Relaxed surfaces of IrPd39Ca4La6Al10 (Pmmm)

Miller indices refer to the conventional cell with roughly a = 20.9 Å, b = 4.2 Å, c = 11.5 Å. A slab's termination, or an adsorbate's site, needn't be the most stable one. Unless it was free, the lattice is the bulk crystal's, which may come from another functional.

A (001) slab (10 Al, 4 Ca, 1 Ir, 6 La and 39 Pd atoms, net moment 1.8 μB), relaxed in r2SCAN with the first 20 atoms held:
60
Lattice="4.1723 0 0 0 20.8416 0 0 0 25.0745" pbc="T T F"
Pd 0 0 10.894
Pd 2.086 2.045 10.892
Pd 0 4.092 10.871
Pd 2.086 6.203 10.859
Pd 0 8.303 10.859
Pd 2.086 10.421 10.856
Pd 0 12.539 10.859
Pd 2.086 14.639 10.859
Pd 0 16.75 10.871
Pd 2.086 18.797 10.892
Pd 2.086 4.086 13.037
Pd 2.086 8.305 13.009
Pd 2.086 12.537 13.009
Pd 2.086 16.755 13.037
Pd 2.086 0 13.06
Ca 0 2.009 13.105
La 0 6.143 13.097
La 0 10.421 13.078
La 0 14.699 13.097
Ca 0 18.832 13.105
Pd 0 0 7.848
Pd 2.086 2.049 7.862
Pd 0 4.113 7.869
Pd 2.086 6.204 7.87
Pd 0 8.307 7.877
Pd 2.086 10.421 7.869
Pd 0 12.534 7.877
Pd 2.086 14.638 7.87
Pd 0 16.728 7.869
Pd 2.086 18.793 7.862
Al 2.086 0 9.345
Al 0 2.039 9.328
Al 2.086 4.113 9.334
Al 0 6.2 9.296
Al 2.086 8.314 9.315
Al 0 10.421 9.28
Al 2.086 12.528 9.315
Al 0 14.642 9.296
Al 2.086 16.729 9.334
Al 0 18.803 9.328
Pd 2.086 2.12 15.105
Pd 0 4.141 15.136
Pd 2.086 6.282 15.142
Pd 0 8.337 15.145
Pd 0 12.504 15.145
Pd 2.086 14.56 15.142
Pd 0 16.701 15.136
Pd 2.086 18.722 15.105
Ir 0 0 15.191
Pd 2.086 10.421 15.153
Pd 2.086 0 16.744
Pd 2.086 4.208 16.926
Pd 2.086 16.633 16.926
Pd 2.086 8.338 17.01
Pd 2.086 12.503 17.01
Ca 0 2.047 17.283
Ca 0 18.794 17.283
La 0 6.212 17.374
La 0 10.421 17.416
La 0 14.629 17.374

A (100) slab (10 Al, 4 Ca, 1 Ir, 6 La and 39 Pd atoms, net moment 0.5 μB), relaxed in r2SCAN with the first 30 atoms held:
60
Lattice="4.1723 0 0 0 11.5503 0 0 0 34.4461" pbc="T T F"
Pd 0 0 13.946
Pd 2.086 2.095 13.951
Pd 0 4.261 13.957
Al 2.086 5.775 13.966
Pd 0 7.289 13.957
Pd 2.086 9.456 13.951
La 0 2.035 16.008
Al 0 5.775 16.047
La 0 9.516 16.008
Pd 2.086 0 16.08
Pd 2.086 4.273 16.068
Pd 2.086 7.277 16.068
Pd 0 0 18.177
Pd 2.086 2.123 18.17
Pd 0 4.273 18.168
Al 2.086 5.775 18.172
Pd 0 7.277 18.168
Pd 2.086 9.428 18.17
Pd 2.086 0 20.286
La 0 2.054 20.286
Pd 2.086 4.276 20.286
Al 0 5.775 20.286
Pd 2.086 7.275 20.286
La 0 9.497 20.286
Pd 0 0 22.394
Pd 2.086 2.123 22.402
Pd 0 4.273 22.404
Al 2.086 5.775 22.399
Pd 0 7.277 22.404
Pd 2.086 9.428 22.402
Ca 0 2.091 7.724
Al 0 5.775 7.73
Ca 0 9.459 7.724
Pd 2.086 4.356 7.947
Pd 2.086 7.195 7.947
Pd 2.086 0 8.25
Ir 0 0 9.773
Pd 2.086 2.211 9.8
Pd 2.086 9.339 9.8
Pd 0 4.241 9.881
Pd 0 7.309 9.881
Al 2.086 5.775 9.957
Pd 2.086 0 11.809
Ca 0 2.018 11.852
Al 0 5.775 11.899
Ca 0 9.533 11.852
Pd 2.086 4.226 11.951
Pd 2.086 7.324 11.951
Pd 2.086 0 24.499
Pd 2.086 4.275 24.479
Pd 2.086 7.275 24.479
La 0 2.045 24.593
Al 0 5.775 24.554
La 0 9.505 24.593
Pd 0 0 26.531
Pd 2.086 2.183 26.508
Pd 2.086 9.367 26.508
Pd 0 4.325 26.572
Al 2.086 5.775 26.644
Pd 0 7.225 26.572
